Relaxed surfaces of NaSe2Nb4Ta12W5 (P4/mmm)

Miller indices refer to the conventional cell with roughly a = 3.3 Å, c = 39.3 Å. A slab's termination, or an adsorbate's site, needn't be the most stable one. Unless it was free, the lattice is the bulk crystal's, which may come from another functional.

A (104) slab (4 Na, 16 Nb, 8 Se, 48 Ta and 20 W atoms), relaxed in r2SCAN with the first 40 atoms held:
96
Lattice="3.2842 0 0 0 41.52 0 0 0 27.2697" pbc="T T F"
W 1.642 23.793 11.436
W 0 28.895 11.407
Ta 1.642 34.041 11.393
Ta 1.642 3.322 11.533
W 0 8.469 11.518
W 1.642 13.571 11.489
W 0 18.682 11.463
Na 0 39.442 11.463
Se 1.642 36.942 12.36
Ta 1.642 16.687 12.529
Ta 0 21.801 12.503
Ta 1.642 26.912 12.477
Nb 0 32.028 12.452
Nb 0 1.187 12.552
Ta 1.642 6.437 12.572
Ta 0 11.575 12.555
Ta 0 14.524 13.538
Ta 1.642 19.637 13.512
Ta 0 24.749 13.486
Ta 1.642 29.887 13.469
Nb 0 35.138 13.489
Nb 0 4.296 13.589
Ta 1.642 9.412 13.564
Se 1.642 40.903 13.681
W 0 27.856 14.523
Ta 1.642 33.002 14.508
Ta 1.642 2.283 14.648
W 0 7.429 14.634
W 1.642 12.532 14.605
W 0 17.643 14.578
W 1.642 22.753 14.552
Na 0 38.403 14.578
Se 1.642 35.902 15.475
Ta 1.642 15.648 15.644
Ta 0 20.762 15.618
Ta 1.642 25.873 15.592
Nb 0 30.989 15.568
Nb 0 0.148 15.667
Ta 1.642 5.398 15.687
Ta 0 10.536 15.67
Se 1.642 1.935 7.293
Na 0 40.565 8.163
Ta 1.642 35.059 8.445
W 0 19.708 8.628
W 1.642 24.815 8.603
W 0 29.949 8.604
Ta 1.642 4.378 8.656
W 0 9.551 8.693
W 1.642 14.615 8.651
Se 1.642 37.897 8.926
Nb 0 2.271 9.274
Ta 1.642 28.009 9.333
Nb 0 33.102 9.264
Ta 0 12.675 9.388
Ta 1.642 17.772 9.374
Ta 0 22.885 9.35
Ta 1.642 7.584 9.458
Nb 0 36.237 10.188
Ta 0 15.574 10.45
Ta 1.642 20.682 10.421
Ta 0 25.8 10.394
Ta 1.642 30.935 10.391
Se 1.642 0.484 10.524
Nb 0 5.392 10.459
Ta 1.642 10.486 10.479
Ta 0 13.516 16.641
Ta 1.642 18.628 16.612
Ta 0 23.736 16.591
Ta 1.642 28.851 16.578
Nb 0 34.127 16.648
Nb 0 3.341 16.714
Ta 1.642 8.403 16.666
Se 1.642 40.067 17.238
W 0 26.826 17.639
Ta 1.642 31.884 17.618
Ta 1.642 1.411 17.744
W 1.642 11.518 17.729
W 0 16.63 17.702
W 1.642 21.737 17.678
W 0 6.402 17.763
Na 0 37.299 17.999
Ta 1.642 14.598 18.736
Ta 0 19.706 18.707
Ta 1.642 24.796 18.698
Nb 0 29.855 18.749
Ta 1.642 4.352 18.805
Ta 0 9.479 18.756
Se 1.642 34.64 18.756
Nb 0 41.263 19.046
Ta 0 12.447 19.542
Ta 1.642 17.557 19.518
Ta 0 22.65 19.499
Ta 1.642 27.691 19.48
Nb 0 32.656 19.544
Ta 1.642 7.326 19.571
Nb 0 2.259 19.808
